Relaxed point defects in HfTaN2 (Pbcm)

Each is one defect in a periodic cell, named by the atoms that it adds and removes. Nearby atoms may have rearranged, and its site needn't be the most stable one. Unless it was free, the lattice is the bulk crystal's, which may come from another functional.

One interstitial C atom (CHf16N32Ta16), relaxed in r2SCAN with the lattice free:
65
Lattice="-6.0784 5.2768 5.4862 -6.1212 -5.3619 5.5204 6.1151 -5.3124 5.5611" pbc="T T T"
N 0.833 -1.331 2.733
N -2.295 -1.405 2.763
Ta -2.287 -3.142 4.131
Hf 0.791 -3.1 4.11
Ta -3.758 -0.512 4.084
Hf -0.752 -0.473 4.123
N -3.751 -4.039 5.506
N -0.764 -4.033 5.508
N 2.373 -3.761 5.457
N -5.254 -1.362 5.466
N -2.302 -1.365 5.498
N 0.838 -1.347 5.493
N -3.747 1.284 5.473
N -5.256 3.944 5.47
Hf 0.845 -4.947 6.822
Hf -6.825 -2.215 6.849
Hf -5.303 0.398 6.843
Hf -6.854 3.046 6.845
Ta -3.746 3.075 6.847
Hf -5.281 -4.925 6.875
Ta -2.268 -4.901 6.881
Ta 3.964 -4.657 6.905
Ta -3.75 -2.259 6.857
Hf -0.746 -2.275 6.88
Ta 2.364 -2.178 6.883
Ta -2.279 0.416 6.867
N -3.742 -4.037 8.245
N -0.744 -4.039 8.248
N -8.411 -1.401 8.233
N -5.255 -1.376 8.239
N -2.304 -1.373 8.237
N -6.872 1.266 8.228
N -3.743 1.277 8.243
N -2.307 -6.685 8.252
N 0.85 -6.687 8.258
N -6.846 -4.015 8.256
N 2.361 -4.021 8.253
N 0.845 -1.379 8.27
Ta -2.302 -8.45 9.617
Ta -3.773 -5.833 9.639
Hf -0.742 -5.795 9.633
Ta -8.419 -3.211 9.607
Hf -5.302 -3.176 9.61
Ta -2.282 -3.192 9.65
Hf 0.819 -3.139 9.645
Ta -9.873 -0.544 9.619
Hf -6.879 -0.507 9.595
Ta -3.778 -0.521 9.607
Hf -0.721 -0.466 9.635
Hf 0.812 -8.446 9.669
N -5.471 -1.499 10.916
N -0.755 -9.295 11.029
N -2.285 -6.676 11.014
N -6.91 -4.076 11.002
N -3.763 -4.104 11.011
N -0.769 -4.041 11.025
N -8.409 -1.425 10.984
C -2.306 -1.359 11.024
N -3.41 -0.71 11.664
Hf -5.336 -4.988 12.402
Ta -2.262 -4.947 12.413
Ta -3.791 -2.516 12.423
Hf -6.852 -2.321 12.372
N -6.888 -4.077 13.766
N -3.747 -4.139 13.828
